Relaxed point defects in CuAsSe (Pbcn)

Each is one defect in a periodic cell, named by the atoms that it adds and removes. Nearby atoms may have rearranged, and its site needn't be the most stable one. Unless it was free, the lattice is the bulk crystal's, which may come from another functional.

One Cu vacancy (As48Cu47Se48, atomic moments summing to 0.8 μB), relaxed in HSE06:
143
Lattice="0 -13.5713 0 11.7849 -6.7857 0 0 0 19.2654" pbc="T T T"
Se 3.934 -15.639 0.249
Se 1.944 -5.477 0.247
As 5.694 -12.368 0.337
Se 1.93 -12.239 0.313
As 0.181 -8.975 0.315
Se 3.923 -8.87 0.276
As 5.694 -5.586 0.333
As 0.179 -2.187 0.333
Cu 7.876 -16.019 0.605
Cu 9.791 -12.619 0.614
Cu 7.874 -9.231 0.604
Cu 9.794 -5.831 0.613
Cu 3.925 -15.66 2.649
Cu 1.945 -5.53 2.647
Cu 1.939 -12.169 2.736
Cu 3.842 -8.956 2.684
As 11.612 -15.972 2.789
As 6.054 -12.56 2.816
As 11.608 -9.17 2.809
As 6.052 -5.784 2.808
Se 7.826 -16.043 3
Se 9.835 -12.634 3.007
Se 7.819 -9.249 2.997
Se 9.852 -5.866 3.006
Se 1.944 -3.241 3.446
Se 3.919 -13.39 3.463
As 0.145 -6.843 3.548
Se 3.935 -6.647 3.461
As 0.174 -13.609 3.573
As 5.713 -10.219 3.567
As 5.714 -3.437 3.551
Se 1.869 -9.95 3.666
Cu 9.816 -17.162 3.801
Cu 7.844 -13.776 3.797
Cu 9.813 -10.364 3.809
Cu 7.849 -6.985 3.797
Cu 3.924 -7.092 5.842
Cu 1.98 -3.621 5.823
Cu 3.851 -13.713 5.861
As 6.049 -17.026 6.07
As 11.642 -13.688 6.068
As 6.049 -10.213 6.091
As 11.635 -6.847 6.095
Se 9.905 -16.826 6.173
Se 7.841 -13.449 6.18
Se 9.84 -10.061 6.19
Se 7.835 -6.631 6.175
Se 1.871 -12.53 6.596
Se 3.899 -9.377 6.589
Se 1.949 -5.887 6.619
Se 3.954 -2.45 6.623
As 5.722 -12.579 6.818
As 0.312 -9.269 6.773
As 5.696 -5.818 6.817
As 0.184 -2.421 6.821
Cu 9.829 -19.093 6.988
Cu 7.876 -15.734 6.977
Cu 9.851 -12.351 6.98
Cu 7.864 -8.91 6.986
Cu 1.993 -12.65 8.977
Cu 3.914 -9.246 8.979
Cu 1.997 -5.875 9.012
Cu 3.912 -2.456 9.016
As 11.616 -15.779 9.235
As 6.078 -12.382 9.291
As 11.613 -8.997 9.288
As 6.074 -5.602 9.289
Se 9.849 -19.059 9.38
Se 7.858 -15.678 9.374
Se 9.845 -12.28 9.376
Se 7.851 -8.884 9.379
Se 3.95 -11.496 9.879
Se 1.96 -8.112 9.88
Se 3.947 -4.706 9.877
Se 1.957 -1.309 9.876
As 5.728 -14.782 9.953
As 0.2 -11.371 9.953
As 5.714 -8.001 9.952
As 0.195 -4.605 9.959
Cu 7.886 -17.927 10.243
Cu 9.821 -14.537 10.229
Cu 7.89 -11.139 10.243
Cu 9.807 -7.734 10.237
Cu 3.951 -11.447 12.268
Cu 1.962 -8.062 12.272
Cu 3.951 -4.658 12.271
Cu 1.961 -1.271 12.272
As 11.606 -17.958 12.426
As 6.083 -14.57 12.429
As 11.61 -11.181 12.43
As 6.079 -7.785 12.429
Se 7.831 -17.891 12.637
Se 9.858 -14.491 12.624
Se 7.829 -11.099 12.637
Se 9.858 -7.707 12.63
Se 3.962 -13.727 13.079
Se 1.957 -10.339 13.076
Se 3.96 -6.938 13.079
Se 1.956 -3.547 13.077
As 0.175 -13.507 13.18
As 5.732 -10.124 13.192
As 0.177 -6.73 13.183
As 5.737 -3.337 13.19
Cu 9.821 -16.758 13.435
Cu 7.869 -13.376 13.44
Cu 9.824 -9.975 13.434
Cu 7.865 -6.594 13.446
Cu 3.925 -13.359 15.46
Cu 1.968 -9.972 15.451
Cu 3.929 -6.566 15.459
Cu 1.966 -3.177 15.455
As 6.065 -16.899 15.715
As 11.624 -13.509 15.705
As 6.059 -10.114 15.719
As 11.62 -6.718 15.702
Se 9.844 -17.108 15.816
Se 7.84 -13.718 15.817
Se 9.845 -10.322 15.815
Se 7.836 -6.941 15.824
Se 1.936 -7.697 16.249
Se 1.929 -14.477 16.268
Se 3.952 -11.092 16.267
Se 3.955 -4.299 16.26
As 5.708 -14.564 16.462
As 0.181 -11.167 16.458
As 5.701 -7.782 16.469
As 0.181 -4.382 16.46
Cu 9.837 -14.826 16.621
Cu 7.848 -11.443 16.623
Cu 9.839 -8.042 16.625
Cu 7.849 -4.662 16.623
Cu 1.989 -7.727 18.645
Cu 1.981 -14.476 18.666
Cu 3.879 -11.113 18.665
Cu 3.894 -4.316 18.657
As 11.599 -18.148 18.934
As 6.074 -14.751 18.94
As 11.602 -11.368 18.936
Se 9.834 -14.865 19.014
Se 7.833 -11.478 19.02
Se 9.837 -8.081 19.017
As 6.06 -7.976 18.95
Se 7.834 -4.697 19.021

One interstitial Se atom (As48Cu48Se49, charge -2), loosely relaxed in r2SCAN:
145
Lattice="0 -13.5713 0 11.7849 -6.7857 0 0 0 19.2654" pbc="T T T"
Se 3.824 -8.929 0.116
As 5.648 -12.505 0.241
Cu 7.966 -9.199 0.206
Se 3.885 -15.75 0.263
Se 1.934 -12.347 0.283
As 0.154 -8.981 0.335
As 5.681 -5.647 0.332
Se 1.912 -5.527 0.283
As 0.114 -2.197 0.353
Cu 7.865 -16.046 0.576
Cu 9.772 -12.628 0.567
Cu 9.781 -5.851 0.579
Se 8.737 -8.826 2.405
Cu 3.554 -8.789 2.453
Cu 3.887 -2.336 2.647
As 5.893 -12.711 2.731
Cu 1.898 -12.43 2.688
Cu 1.948 -5.515 2.689
As 11.543 -15.915 2.836
As 11.125 -9.234 2.816
As 6.063 -5.896 2.835
Se 7.794 -15.992 2.958
Se 9.739 -12.672 2.953
Se 5.426 -10.359 2.962
Se 9.828 -5.662 2.964
Se 1.898 -3.28 3.445
Se 3.807 -13.662 3.461
Se 1.856 -10.12 3.457
As 0.151 -6.756 3.541
Se 3.867 -6.727 3.495
As 5.693 -3.502 3.521
As 0.044 -0.077 3.515
Cu 9.771 -17.035 3.79
Cu 7.739 -13.73 3.766
Cu 7.88 -7.056 3.755
Cu 9.1 -10.641 4.029
As 6.976 -9.679 4.621
Cu 2.014 -3.531 5.774
Cu 3.911 -13.725 5.856
Cu 1.955 -10.321 5.854
Cu 3.913 -6.948 5.884
As 11.605 -6.781 6.047
As 6.057 -16.991 6.068
As 11.608 -13.527 6.084
Se 9.806 -16.777 6.166
Se 7.799 -13.434 6.16
Se 9.811 -9.994 6.244
Se 7.896 -6.594 6.161
Se 1.953 -12.572 6.652
Se 1.964 -5.765 6.68
Se 3.952 -2.416 6.678
As 6.063 -10.129 6.766
Se 3.826 -9.167 6.763
As 0.194 -9.102 6.784
As 5.711 -5.779 6.812
As 0.246 -2.352 6.773
Cu 9.861 -19.046 6.934
Cu 7.811 -15.692 6.949
As 5.664 -12.576 6.895
Cu 9.782 -12.296 6.938
Cu 8.075 -8.697 7.256
Cu 2.003 -12.595 9.049
Cu 1.991 -5.798 9.05
Cu 3.892 -2.439 9.055
Cu 3.855 -9.167 9.155
Se 9.833 -19.041 9.331
Se 7.839 -15.698 9.345
As 11.595 -15.736 9.282
Se 9.804 -12.291 9.334
As 11.624 -8.945 9.27
As 6.085 -5.589 9.311
As 6.059 -12.453 9.351
Se 7.923 -8.872 9.594
Se 3.924 -11.453 9.927
As 0.217 -11.344 9.926
Se 3.93 -4.674 9.917
As 0.192 -4.567 9.92
Se 1.999 -1.259 9.915
As 5.678 -14.835 10.018
Se 1.937 -8.006 9.968
As 5.704 -7.993 9.998
Cu 9.778 -14.533 10.135
Cu 7.888 -17.94 10.192
Cu 7.859 -11.203 10.209
Cu 9.888 -7.675 10.206
Cu 3.937 -11.441 12.314
Cu 1.936 -8.05 12.346
Cu 3.916 -4.65 12.311
Cu 1.989 -1.258 12.309
As 11.611 -17.965 12.421
As 11.597 -11.193 12.409
As 6.087 -14.632 12.483
Se 9.821 -14.553 12.545
As 6.059 -7.783 12.463
Se 7.856 -17.937 12.576
Se 7.83 -11.181 12.599
Se 9.871 -7.739 12.585
Se 3.95 -13.712 13.12
As 0.225 -13.526 13.137
Se 1.977 -10.312 13.122
Se 3.907 -6.911 13.129
Se 1.961 -3.519 13.109
As 5.711 -10.172 13.179
As 0.156 -6.761 13.158
As 5.714 -3.418 13.189
Cu 9.792 -10.024 13.307
Cu 7.885 -6.631 13.344
Cu 9.819 -16.797 13.38
Cu 7.878 -13.444 13.395
Cu 3.904 -13.442 15.511
Cu 1.955 -10.022 15.507
Cu 3.885 -6.642 15.512
Cu 1.947 -3.253 15.505
As 6.048 -17.003 15.724
As 11.57 -13.555 15.701
Se 9.791 -10.368 15.705
As 6.043 -10.184 15.718
Se 7.84 -6.92 15.73
As 11.643 -6.762 15.652
Se 9.814 -17.107 15.765
Se 7.85 -13.74 15.769
Se 1.951 -14.565 16.309
Se 3.902 -11.179 16.281
Se 1.903 -7.757 16.284
Se 3.897 -4.393 16.323
As 5.69 -14.645 16.415
Cu 9.848 -8.066 16.363
As 5.684 -7.815 16.421
As 0.148 -4.417 16.443
As 0.173 -11.199 16.453
Cu 9.81 -14.839 16.588
Cu 7.82 -11.466 16.577
Cu 7.851 -4.671 16.585
Cu 1.945 -14.598 18.705
Cu 3.868 -11.223 18.685
Se 9.92 -7.973 18.704
Cu 1.902 -7.734 18.675
Cu 3.877 -4.424 18.727
As 6.062 -14.872 18.885
As 11.547 -11.372 18.934
As 6.051 -8.032 18.897
As 11.572 -18.186 18.953
Se 9.785 -14.874 18.975
Se 7.832 -11.521 18.959
Se 7.843 -4.711 18.98

One interstitial Se atom (As48Cu48Se49), loosely relaxed in r2SCAN:
145
Lattice="0 -13.5713 0 11.7849 -6.7857 0 0 0 19.2654" pbc="T T T"
As 5.72 -12.592 0.129
Se 3.912 -15.756 0.243
Se 3.831 -8.936 0.183
Se 1.964 -12.343 0.297
As 0.161 -9.007 0.32
Se 1.95 -5.551 0.297
As 5.678 -5.645 0.318
As 0.198 -2.223 0.348
Cu 7.903 -16.094 0.543
Cu 7.928 -9.24 0.488
Cu 9.797 -12.654 0.578
Cu 9.802 -5.867 0.579
As 6.002 -10.314 2.409
As 6.185 -12.811 2.541
Cu 3.95 -15.731 2.638
Cu 3.716 -8.789 2.557
Cu 2.001 -12.318 2.688
Cu 1.943 -5.547 2.688
As 11.51 -15.956 2.807
As 6.066 -5.814 2.823
Se 7.855 -16.078 2.935
Se 8.076 -9.211 2.93
As 11.641 -9.191 2.863
Se 9.835 -12.639 2.97
Se 9.855 -5.849 2.96
Se 3.995 -13.481 3.408
Se 1.832 -10.043 3.508
Se 3.898 -6.626 3.547
As 5.71 -3.449 3.531
Se 2.003 -3.288 3.485
As 0.207 -13.594 3.559
As 0.171 -6.826 3.554
Cu 9.785 -17.189 3.783
Cu 7.896 -13.834 3.76
Cu 9.902 -10.433 3.837
Cu 7.869 -6.976 3.752
Se 4.759 -10.217 4.407
Cu 3.98 -13.659 5.823
Cu 1.993 -3.485 5.878
Cu 2.057 -10.247 5.973
Cu 3.888 -6.888 5.955
As 6.073 -16.938 6.086
Se 9.815 -16.766 6.148
As 11.6 -13.547 6.101
Se 7.823 -13.36 6.123
As 11.638 -6.735 6.097
Se 7.867 -6.595 6.136
Se 9.822 -9.999 6.195
As 5.995 -10.015 6.441
Se 2.014 -12.551 6.666
Se 1.933 -5.738 6.701
Se 3.961 -2.354 6.669
As 0.194 -9.111 6.839
As 5.718 -5.728 6.836
As 0.199 -2.316 6.825
Cu 9.839 -19.034 6.938
Cu 7.845 -15.629 6.938
As 5.702 -12.487 6.918
Cu 9.804 -12.282 6.946
Cu 7.919 -8.801 7.043
Se 3.85 -9.021 7.066
Cu 2.002 -12.588 9.055
Cu 1.99 -5.791 9.081
Cu 3.888 -2.41 9.056
Se 9.815 -19.06 9.335
Se 7.843 -15.675 9.334
As 11.555 -15.749 9.335
Se 9.811 -12.284 9.347
As 11.586 -8.947 9.314
As 6.086 -5.563 9.337
As 6.073 -12.39 9.387
Cu 3.826 -9.166 9.41
Se 7.86 -8.899 9.418
As 0.201 -11.367 9.95
Se 3.926 -4.645 9.921
Se 1.97 -1.255 9.92
As 5.687 -14.798 9.994
Se 3.911 -11.471 10.001
Se 1.877 -7.98 10.033
As 0.191 -4.568 9.955
As 5.713 -7.969 10.064
Cu 7.897 -17.911 10.199
Cu 9.759 -14.514 10.203
Cu 7.888 -11.16 10.221
Cu 9.798 -7.714 10.205
Cu 3.917 -4.658 12.311
Cu 1.974 -1.272 12.314
As 11.601 -17.992 12.448
Cu 3.95 -11.448 12.389
As 11.585 -11.196 12.449
Cu 1.949 -8.056 12.41
As 6.081 -14.609 12.474
As 6.098 -7.787 12.525
Se 7.864 -17.949 12.579
Se 9.823 -14.556 12.587
Se 7.861 -11.164 12.609
Se 9.839 -7.757 12.587
Se 3.935 -13.73 13.132
Se 1.97 -10.331 13.134
Se 3.932 -6.913 13.138
Se 1.963 -3.534 13.113
As 0.196 -13.561 13.168
As 5.74 -10.178 13.21
As 0.16 -6.765 13.198
As 5.725 -3.42 13.161
Cu 9.816 -16.808 13.388
Cu 7.874 -13.427 13.395
Cu 9.812 -10.004 13.386
Cu 7.903 -6.616 13.414
Cu 3.904 -13.46 15.516
Cu 1.968 -10.052 15.512
Cu 3.899 -6.673 15.521
Cu 1.972 -3.277 15.502
As 6.07 -17.043 15.686
As 11.584 -13.579 15.73
As 6.07 -10.211 15.744
As 11.62 -6.804 15.71
Se 9.823 -17.138 15.772
Se 7.859 -13.759 15.772
Se 9.831 -10.35 15.765
Se 7.875 -6.981 15.788
Se 1.946 -14.59 16.312
Se 3.92 -11.199 16.294
Se 1.919 -7.789 16.3
Se 3.917 -4.42 16.302
As 5.696 -14.696 16.37
As 0.183 -11.23 16.45
As 5.702 -7.844 16.447
As 0.181 -4.439 16.459
Cu 9.814 -14.877 16.576
Cu 7.873 -11.491 16.561
Cu 9.853 -8.09 16.568
Cu 7.87 -4.717 16.574
Cu 1.989 -14.581 18.694
Cu 3.911 -11.227 18.687
Cu 1.924 -7.762 18.674
Cu 3.884 -4.426 18.689
As 6.103 -14.956 18.81
As 11.596 -18.212 18.946
Se 7.886 -11.526 18.947
Se 9.861 -8.076 18.937
As 6.054 -8.04 18.927
Se 9.8 -14.886 18.967
As 11.589 -11.412 18.959
Se 7.865 -4.762 18.976

One interstitial Se atom (As48Cu48Se49, charge -1, atomic moments summing to 0.5 μB), loosely relaxed in r2SCAN:
145
Lattice="0 -13.5713 0 11.7849 -6.7857 0 0 0 19.2654" pbc="T T T"
Se 3.929 -15.669 0.296
As 5.718 -12.383 0.303
Se 1.947 -12.29 0.336
As 0.163 -8.942 0.287
Se 3.911 -8.907 0.261
As 5.696 -5.578 0.325
Se 1.952 -5.514 0.29
As 0.215 -2.179 0.315
Cu 7.885 -16.013 0.549
Cu 7.923 -9.184 0.465
Cu 9.791 -12.589 0.558
Cu 9.793 -5.813 0.564
Cu 3.96 -15.649 2.693
Cu 4.016 -8.863 2.651
Cu 1.958 -5.498 2.68
As 11.537 -15.877 2.762
As 6.127 -12.517 2.772
Cu 1.932 -12.238 2.769
As 11.62 -9.156 2.811
Se 7.99 -9.112 2.834
As 6.093 -5.725 2.818
Se 7.869 -15.99 2.929
Se 9.835 -12.555 2.936
Se 9.842 -5.777 2.935
As 5.864 -10.099 3.39
Se 1.925 -9.902 3.375
Se 3.94 -13.376 3.462
As 0.171 -6.758 3.536
Se 3.926 -6.618 3.459
Se 1.993 -3.225 3.47
As 0.151 -13.574 3.572
As 5.733 -3.377 3.561
Cu 7.895 -13.728 3.726
Cu 7.884 -6.904 3.746
Cu 9.816 -17.102 3.786
Cu 9.835 -10.315 3.768
Cu 1.535 -10.963 5.407
Cu 4.048 -13.762 5.829
As 6.342 -10.402 5.825
Cu 3.816 -6.631 5.802
Cu 1.963 -3.438 5.846
As 6.097 -16.983 6.115
Se 8.024 -13.69 6.117
As 11.68 -13.656 6.089
Se 3.964 -10.606 6.117
As 11.481 -6.908 6.096
Se 7.821 -6.686 6.137
Se 9.867 -16.893 6.16
Se 9.745 -10.157 6.159
Se 1.875 -12.884 6.709
Se 3.963 -2.429 6.683
As 5.951 -12.684 6.754
As 0.38 -9.268 6.757
As 5.695 -5.761 6.807
Se 1.867 -5.63 6.753
As 0.099 -2.435 6.808
Cu 9.86 -12.426 6.948
Cu 7.821 -8.933 6.949
Cu 9.77 -19.128 6.964
Cu 7.917 -15.863 7.03
Se 3.293 -8.55 7.037
Cu 1.997 -12.631 9.106
Cu 1.984 -5.824 9.14
Cu 3.9 -2.437 9.064
As 11.61 -15.786 9.274
As 6.1 -12.426 9.267
Se 9.804 -12.321 9.339
Cu 3.795 -9.1 9.282
As 11.561 -8.991 9.316
Se 7.845 -8.937 9.339
As 6.082 -5.598 9.313
Se 9.796 -19.097 9.354
Se 7.826 -15.707 9.399
Se 3.937 -11.432 9.846
Se 3.936 -4.673 9.927
Se 1.963 -1.315 9.926
As 5.666 -14.77 9.998
As 0.193 -11.394 9.953
As 5.706 -8.004 9.994
As 0.17 -4.594 9.977
Se 1.85 -7.993 10.143
Cu 7.875 -17.954 10.215
Cu 9.791 -14.565 10.169
Cu 7.865 -11.191 10.194
Cu 9.762 -7.765 10.193
Cu 3.957 -11.46 12.234
Cu 3.939 -4.664 12.318
Cu 1.986 -1.279 12.321
As 11.594 -18.003 12.446
As 6.085 -14.651 12.455
As 11.587 -11.214 12.468
Cu 1.937 -8.089 12.514
As 6.094 -7.822 12.479
Se 7.836 -17.96 12.6
Se 9.815 -14.572 12.568
Se 7.848 -11.173 12.585
Se 9.819 -7.782 12.583
Se 3.954 -13.709 13.106
As 0.181 -13.577 13.146
Se 1.989 -10.39 13.129
Se 3.945 -6.927 13.135
Se 1.971 -3.545 13.118
As 5.718 -10.199 13.166
As 0.141 -6.78 13.227
As 5.714 -3.411 13.233
Cu 9.8 -16.822 13.383
Cu 7.861 -13.441 13.374
Cu 9.797 -10.03 13.385
Cu 7.881 -6.641 13.404
Cu 3.922 -13.428 15.496
Cu 1.987 -10.031 15.505
Cu 3.913 -6.618 15.516
Cu 1.982 -3.243 15.5
As 6.061 -10.179 15.721
As 11.623 -6.782 15.692
Se 9.836 -17.101 15.778
As 6.064 -16.998 15.761
Se 7.857 -13.718 15.763
As 11.593 -13.564 15.755
Se 9.826 -10.323 15.772
Se 7.869 -6.931 15.785
Se 1.957 -14.552 16.309
Se 3.926 -11.176 16.322
Se 1.949 -7.767 16.304
As 5.705 -14.622 16.429
As 0.195 -11.206 16.442
As 5.699 -7.812 16.439
As 0.189 -4.411 16.443
Se 3.912 -4.383 16.358
Cu 9.844 -8.054 16.548
Cu 9.803 -14.837 16.58
Cu 7.854 -11.454 16.558
Cu 7.882 -4.668 16.583
Cu 2.011 -14.513 18.694
Cu 3.892 -11.169 18.719
Cu 1.992 -7.75 18.684
Cu 3.886 -4.346 18.746
As 11.589 -18.161 18.939
As 6.1 -14.782 18.917
Se 7.878 -11.443 18.949
As 11.592 -11.374 18.936
As 6.082 -7.984 18.924
Se 9.868 -8.032 18.932
Se 9.79 -14.827 18.96
Se 7.869 -4.678 18.972

One interstitial Se atom (As48Cu48Se49), relaxed in HSE06:
145
Lattice="0 -13.5713 0 11.7849 -6.7857 0 0 0 19.2654" pbc="T T T"
As 5.74 -12.603 0.139
Se 3.954 -15.723 0.2
Se 3.858 -8.912 0.158
Se 1.93 -5.519 0.243
Se 1.946 -12.309 0.263
As 0.163 -9.023 0.339
As 5.687 -5.663 0.333
As 0.207 -2.226 0.335
Cu 7.972 -9.245 0.515
Cu 7.898 -16.123 0.604
Cu 9.8 -12.68 0.611
Cu 9.809 -5.893 0.622
As 5.98 -10.376 2.422
As 6.189 -12.834 2.536
Cu 3.544 -8.672 2.515
Cu 3.963 -15.756 2.605
Cu 1.921 -5.568 2.633
Cu 2.017 -12.324 2.658
As 11.523 -16.013 2.804
As 11.646 -9.213 2.822
As 6.058 -5.863 2.81
Se 8.042 -9.317 2.944
Se 7.839 -16.144 2.999
Se 9.852 -12.726 3.011
Se 9.874 -5.933 3.008
Se 4.035 -13.483 3.369
Se 1.977 -3.29 3.428
Se 1.83 -10.049 3.514
As 5.727 -3.52 3.54
As 0.206 -13.649 3.562
As 0.157 -6.907 3.563
Se 3.91 -6.58 3.555
Cu 9.797 -17.264 3.841
Cu 7.879 -13.893 3.828
Cu 9.924 -10.5 3.832
Cu 7.847 -7.077 3.78
Se 4.756 -10.219 4.411
Cu 4 -13.718 5.78
Cu 1.98 -3.544 5.82
Cu 3.893 -6.968 5.946
Cu 2.031 -10.303 5.984
As 6.067 -17.008 6.066
As 11.6 -13.615 6.088
As 11.649 -6.802 6.077
Se 7.849 -6.594 6.149
Se 9.828 -16.748 6.194
Se 7.789 -13.318 6.169
Se 9.845 -9.99 6.19
As 5.971 -10.078 6.434
Se 1.991 -12.634 6.616
Se 1.897 -5.811 6.648
Se 3.984 -2.428 6.608
As 5.732 -5.773 6.848
As 0.19 -2.357 6.825
As 0.179 -9.144 6.873
Cu 9.848 -19.04 6.957
Cu 7.826 -15.606 6.96
As 5.688 -12.506 6.951
Cu 9.816 -12.273 6.987
Cu 7.92 -8.812 7.045
Se 3.871 -9.101 7.064
Cu 1.991 -12.617 9.016
Cu 1.979 -5.845 9.03
Cu 3.893 -2.44 9.003
As 11.562 -15.753 9.348
As 11.592 -8.969 9.294
As 6.083 -5.582 9.324
Se 9.842 -19.033 9.362
Se 7.818 -15.646 9.364
As 6.061 -12.404 9.4
Se 9.828 -12.25 9.381
Cu 3.83 -9.206 9.42
Se 7.843 -8.87 9.441
Se 3.946 -4.691 9.859
Se 1.946 -1.299 9.866
As 5.694 -14.791 9.999
Se 3.925 -11.526 9.992
As 0.189 -11.353 9.959
Se 1.853 -8.019 10.041
As 0.181 -4.567 9.952
As 5.73 -7.962 10.061
Cu 7.899 -17.893 10.231
Cu 9.751 -14.489 10.245
Cu 9.806 -7.697 10.238
Cu 7.88 -11.13 10.269
Cu 3.938 -4.645 12.247
Cu 1.956 -1.27 12.258
As 11.604 -17.952 12.434
Cu 3.966 -11.458 12.392
As 11.596 -11.156 12.426
As 6.078 -14.584 12.453
Cu 1.944 -8.048 12.458
As 6.105 -7.755 12.506
Se 7.855 -17.878 12.619
Se 9.84 -14.474 12.638
Se 9.863 -7.676 12.631
Se 7.84 -11.081 12.664
Se 3.953 -13.763 13.103
Se 1.952 -10.352 13.112
Se 3.972 -6.904 13.103
Se 1.949 -3.543 13.068
As 0.189 -13.495 13.17
As 5.748 -10.108 13.226
As 0.144 -6.695 13.217
As 5.743 -3.365 13.16
Cu 9.83 -16.733 13.445
Cu 7.854 -13.355 13.438
Cu 9.83 -9.933 13.428
Cu 7.895 -6.549 13.466
Cu 1.957 -3.206 15.445
Cu 3.928 -13.391 15.474
Cu 1.953 -9.98 15.478
Cu 3.919 -6.601 15.48
As 6.06 -16.981 15.661
As 11.593 -13.507 15.724
As 6.058 -10.141 15.734
As 11.632 -6.733 15.685
Se 9.841 -17.142 15.818
Se 7.845 -13.771 15.802
Se 9.847 -10.36 15.79
Se 7.844 -6.976 15.83
Se 3.942 -11.118 16.25
Se 1.902 -7.707 16.248
Se 3.939 -4.334 16.248
Se 1.929 -14.508 16.255
As 5.712 -14.662 16.38
As 0.178 -11.191 16.471
As 5.704 -7.807 16.477
As 0.177 -4.396 16.472
Cu 9.833 -14.864 16.626
Cu 7.854 -11.482 16.572
Cu 9.863 -8.08 16.557
Cu 7.848 -4.698 16.625
Cu 2.009 -14.551 18.645
Cu 1.927 -7.744 18.629
Cu 3.896 -4.407 18.646
Cu 3.924 -11.216 18.653
As 6.111 -14.947 18.796
As 11.605 -18.2 18.946
As 11.597 -11.392 18.946
Se 9.904 -8.096 18.94
As 6.046 -8.039 18.94
Se 9.825 -14.929 19.015
Se 7.862 -11.556 18.973
Se 7.838 -4.798 19.023

One interstitial Se atom (As48Cu48Se49, charge -2), loosely relaxed in HSE06:
145
Lattice="0 -13.5713 0 11.7849 -6.7857 0 0 0 19.2654" pbc="T T T"
Se 3.84 -8.897 0.079
Se 3.911 -15.716 0.224
As 5.658 -12.519 0.225
Se 1.906 -12.319 0.235
Cu 7.949 -9.222 0.256
As 0.145 -9.001 0.342
As 5.676 -5.654 0.345
Se 1.885 -5.491 0.253
As 0.105 -2.208 0.361
Cu 7.857 -16.085 0.607
Cu 9.778 -12.652 0.598
Cu 9.775 -5.913 0.632
Cu 3.594 -8.815 2.447
Se 8.765 -8.841 2.438
Cu 1.886 -12.43 2.64
Cu 3.918 -2.312 2.616
As 5.904 -12.688 2.688
Cu 1.942 -5.456 2.671
As 11.558 -15.93 2.82
As 11.147 -9.267 2.813
As 6.055 -5.902 2.822
Se 5.506 -10.352 2.897
Se 7.78 -16.039 3
Se 9.777 -12.744 2.987
Se 9.876 -5.698 3.016
Se 3.848 -13.613 3.4
Se 1.846 -10.112 3.415
Se 3.888 -6.699 3.446
Se 1.9 -3.212 3.424
As 5.713 -3.532 3.539
As 0.049 -0.139 3.527
As 0.159 -6.797 3.552
Cu 7.721 -13.757 3.808
Cu 7.892 -7.057 3.802
Cu 9.781 -17.046 3.852
Cu 9.125 -10.707 4.054
As 7.002 -9.713 4.598
Cu 3.932 -13.771 5.794
Cu 1.939 -10.4 5.803
Cu 3.926 -7.014 5.828
Cu 2.014 -3.585 5.757
As 11.604 -6.848 6.037
As 6.056 -17.048 6.06
As 11.612 -13.587 6.07
Se 9.821 -16.766 6.223
Se 7.771 -13.42 6.195
Se 7.876 -6.627 6.207
Se 9.815 -9.971 6.26
Se 1.926 -12.659 6.601
Se 1.939 -5.842 6.628
Se 3.984 -2.47 6.635
As 6.035 -10.168 6.729
Se 3.831 -9.238 6.723
As 0.188 -9.14 6.806
As 5.726 -5.817 6.818
As 0.226 -2.389 6.794
As 5.666 -12.585 6.91
Cu 9.861 -19.058 6.97
Cu 7.797 -15.686 6.999
Cu 9.786 -12.288 6.952
Cu 8.031 -8.752 7.326
Cu 1.992 -12.629 9
Cu 1.978 -5.837 9.01
Cu 3.908 -2.469 9.015
Cu 3.855 -9.188 9.107
As 11.594 -15.747 9.285
As 6.04 -12.467 9.347
As 11.62 -8.965 9.262
As 6.073 -5.606 9.293
Se 9.851 -19.007 9.374
Se 7.822 -15.666 9.397
Se 9.829 -12.263 9.366
Se 7.905 -8.855 9.667
Se 3.936 -11.487 9.887
As 0.208 -11.337 9.934
Se 1.909 -8.046 9.948
Se 3.945 -4.717 9.875
As 0.182 -4.564 9.927
Se 1.972 -1.305 9.865
As 5.69 -14.827 10.03
As 5.72 -7.985 10.002
Cu 7.873 -17.92 10.235
Cu 9.784 -14.507 10.224
Cu 7.848 -11.202 10.252
Cu 9.9 -7.648 10.257
Cu 3.946 -11.434 12.272
Cu 1.928 -8.039 12.333
Cu 3.932 -4.645 12.264
Cu 1.972 -1.259 12.254
As 11.612 -17.936 12.405
As 11.592 -11.157 12.394
As 6.074 -14.599 12.469
As 6.049 -7.753 12.45
Se 7.833 -17.877 12.627
Se 9.839 -14.482 12.618
Se 9.889 -7.658 12.643
Se 7.815 -11.109 12.657
Se 3.958 -13.72 13.078
As 0.218 -13.468 13.149
Se 1.953 -10.326 13.084
Se 3.928 -6.915 13.101
Se 1.936 -3.534 13.064
As 5.724 -10.112 13.188
As 0.145 -6.697 13.182
As 5.725 -3.362 13.198
Cu 9.826 -16.747 13.431
Cu 7.854 -13.384 13.446
Cu 9.812 -9.945 13.377
Cu 7.862 -6.574 13.42
Cu 1.934 -3.2 15.448
Cu 3.921 -13.392 15.459
Cu 1.938 -9.975 15.46
Cu 3.888 -6.588 15.474
As 11.651 -6.713 15.647
As 6.036 -16.959 15.704
As 11.579 -13.5 15.694
Se 9.809 -10.413 15.742
As 6.032 -10.129 15.705
Se 9.83 -17.131 15.804
Se 7.825 -13.765 15.811
Se 7.813 -6.942 15.784
Se 3.924 -11.116 16.225
Se 1.88 -7.701 16.24
Se 1.932 -14.501 16.256
Se 3.914 -4.328 16.268
As 5.693 -14.632 16.421
Cu 9.859 -8.095 16.35
As 5.682 -7.79 16.441
As 0.163 -11.178 16.476
As 0.15 -4.393 16.463
Cu 9.825 -14.851 16.625
Cu 7.805 -11.476 16.612
Cu 7.836 -4.679 16.633
Cu 3.872 -11.202 18.635
Cu 1.889 -7.703 18.629
Cu 1.941 -14.585 18.66
Se 9.942 -8.015 18.72
Cu 3.87 -4.402 18.668
As 11.568 -18.188 18.949
As 6.053 -14.87 18.866
As 11.556 -11.356 18.928
As 6.025 -8.024 18.9
Se 9.803 -14.914 19.013
Se 7.804 -11.559 18.998
Se 7.815 -4.762 19.025
